Relaxed surfaces of AlGe7 (P-43m)

Miller indices refer to the conventional cell with roughly a = 5.7 Å. A slab's termination, or an adsorbate's site, needn't be the most stable one. Unless it was free, the lattice is the bulk crystal's, which may come from another functional.

A (100) slab (6 Al and 42 Ge atoms), relaxed in r2SCAN:
48
Lattice="5.7035 0 0 0 11.4069 0 0 0 31.0304" pbc="T T F"
Ge 1.477 11.394 7.501
Ge 5.539 9.499 7.621
Ge 4.57 3.611 8.024
Ge 3.44 10.249 8.6
Ge 0.724 2.016 8.711
Ge 0.739 7.515 8.838
Al 5.516 5.347 9.6
Ge 2.868 2.862 9.715
Al 5.616 11.168 9.774
Ge 2.62 8.478 10.06
Ge 4.34 7.078 11.119
Ge 4.162 1.351 11.18
Ge 1.459 4.316 11.165
Ge 1.283 9.978 11.444
Ge 0.04 2.779 12.555
Ge 2.883 5.651 12.649
Ge 2.846 11.341 12.743
Ge 5.628 8.447 12.755
Ge 4.326 4.195 14.009
Ge 1.398 1.381 14.096
Ge 1.459 7.062 14.097
Ge 4.232 9.892 14.149
Ge 2.89 2.8 15.448
Al 0.012 5.609 15.496
Al 5.691 11.313 15.535
Ge 2.814 8.503 15.583
Ge 4.244 1.358 16.933
Ge 1.472 4.189 16.882
Ge 4.305 7.084 16.934
Ge 1.377 9.898 17.021
Ge 0.076 2.744 18.276
Ge 2.858 5.637 18.287
Ge 2.821 11.354 18.382
Ge 5.663 8.482 18.475
Ge 4.421 4.274 19.586
Ge 1.542 7.055 19.85
Ge 1.363 1.374 19.912
Ge 4.244 10.02 19.866
Ge 3.083 2.775 20.971
Al 0.088 5.465 21.257
Ge 2.836 8.566 21.316
Al 0.188 11.051 21.43
Ge 4.964 1.812 22.193
Ge 4.979 7.72 22.319
Ge 2.263 4.546 22.43
Ge 1.133 9.314 23.007
Ge 0.165 3.796 23.409
Ge 4.226 5.69 23.529

A (100) slab with AlGe3 beyond the crystal's formula (6 Al and 38 Ge atoms), relaxed in r2SCAN:
44
Lattice="5.7035 0 0 0 11.4069 0 0 0 28.1799" pbc="T T F"
Ge 2.099 4.06 6.689
Ge 2.517 9.778 7.42
Ge 4.014 2.472 7.506
Al 4.104 7.843 7.577
Ge 2.98 5.755 8.33
Ge 0.496 3.045 8.351
Ge 0.532 8.659 8.353
Ge 3.106 0.417 8.573
Ge 4.223 9.752 9.648
Ge 4.265 4.148 9.73
Ge 1.339 1.374 9.93
Ge 1.459 6.967 9.855
Al 0.022 5.527 11.223
Al 5.637 11.237 11.198
Ge 2.85 2.759 11.29
Ge 2.857 8.393 11.277
Ge 4.274 1.28 12.647
Ge 4.305 6.974 12.648
Ge 1.423 4.166 12.709
Ge 1.405 9.85 12.652
Ge 0 2.683 14.09
Ge 2.852 5.609 14.09
Ge 0 8.395 14.09
Ge 2.852 11.28 14.09
Ge 1.429 1.28 15.533
Ge 4.281 4.166 15.471
Ge 1.398 6.974 15.532
Ge 4.298 9.85 15.528
Ge 2.853 2.759 16.89
Ge 2.846 8.393 16.903
Al 5.681 5.527 16.957
Al 0.067 11.237 16.982
Ge 4.364 1.374 18.25
Ge 4.245 6.967 18.325
Ge 1.438 4.148 18.45
Ge 1.48 9.752 18.532
Ge 2.597 0.417 19.606
Ge 5.208 3.045 19.829
Ge 2.724 5.755 19.85
Ge 5.172 8.659 19.827
Al 1.6 7.843 20.603
Ge 1.69 2.472 20.674
Ge 3.186 9.778 20.76
Ge 3.604 4.06 21.491

A (100) slab with Al7Ge5 beyond the crystal's formula (10 Al and 26 Ge atoms), relaxed in r2SCAN:
36
Lattice="5.7035 0 0 0 11.4069 0 0 0 25.3269" pbc="T T F"
Ge 0 2.852 6.7
Al 3.987 1.269 7.816
Al 1.716 4.434 7.816
Ge 1.534 7.041 7.917
Ge 4.17 10.07 7.917
Ge 1.52 1.507 8.38
Ge 4.184 4.197 8.38
Al 0 8.555 9.115
Ge 2.852 8.555 9.619
Al 5.676 5.746 9.676
Al 0.028 11.364 9.676
Ge 2.852 2.852 10.032
Ge 4.274 7.16 11.193
Ge 1.43 9.951 11.193
Ge 4.347 1.343 11.268
Ge 1.357 4.361 11.268
Ge 0 2.852 12.663
Ge 2.852 5.744 12.663
Ge 0 8.555 12.663
Ge 2.852 11.366 12.663
Ge 1.357 1.343 14.058
Ge 4.347 4.361 14.058
Ge 1.43 7.16 14.134
Ge 4.274 9.951 14.134
Ge 2.852 2.852 15.295
Al 0.028 5.746 15.651
Ge 2.852 8.555 15.708
Al 5.676 11.364 15.651
Al 0 8.555 16.212
Ge 4.184 1.507 16.947
Ge 1.52 4.197 16.947
Ge 4.17 7.041 17.41
Ge 1.534 10.07 17.41
Al 1.716 1.269 17.511
Al 3.987 4.434 17.511
Ge 0 2.852 18.627

A (100) slab with Al2Ge4 beyond the crystal's formula (4 Al and 18 Ge atoms), relaxed in r2SCAN:
22
Lattice="5.7035 0 0 0 5.7035 0 0 0 28.1799" pbc="T T F"
Ge 2.384 1.506 7.394
Al 4.076 3.299 7.5
Ge 0.462 2.606 8.391
Ge 3.003 5.227 8.574
Ge 4.077 1.578 9.645
Ge 1.266 4.268 9.971
Al 5.441 0.013 11.216
Ge 2.688 2.842 11.357
Ge 1.189 1.403 12.631
Ge 4.095 4.306 12.709
Ge 2.592 0 14.09
Ge 5.545 2.852 14.09
Ge 4.095 1.397 15.471
Ge 1.189 4.3 15.549
Ge 2.688 2.861 16.823
Al 5.441 5.69 16.964
Ge 1.266 1.436 18.209
Ge 4.077 4.126 18.535
Ge 3.003 0.477 19.606
Ge 0.462 3.097 19.789
Al 4.076 2.405 20.68
Ge 2.384 4.198 20.786

A (100) slab with Ge6 beyond the crystal's formula (2 Al and 20 Ge atoms), relaxed in r2SCAN:
22
Lattice="5.7035 0 0 0 5.7035 0 0 0 28.1799" pbc="T T F"
Ge 3.813 3.995 6.703
Ge 2.05 2.269 7.572
Ge 5.512 2.975 8.322
Ge 2.934 0.025 8.363
Ge 4.407 1.366 9.839
Ge 1.486 4.271 9.754
Ge 2.892 2.785 11.233
Al 0.022 5.582 11.291
Ge 1.465 1.339 12.639
Ge 4.3 4.192 12.683
Ge 0.019 2.741 14.081
Ge 2.878 5.621 14.092
Ge 4.28 1.355 15.539
Ge 1.444 4.184 15.487
Al 0.027 5.589 16.867
Ge 2.85 2.789 16.952
Ge 1.334 1.362 18.367
Ge 4.265 4.293 18.394
Ge 0.1 2.92 19.844
Ge 2.741 5.606 19.839
Ge 3.56 2.145 20.622
Ge 1.803 3.892 21.494
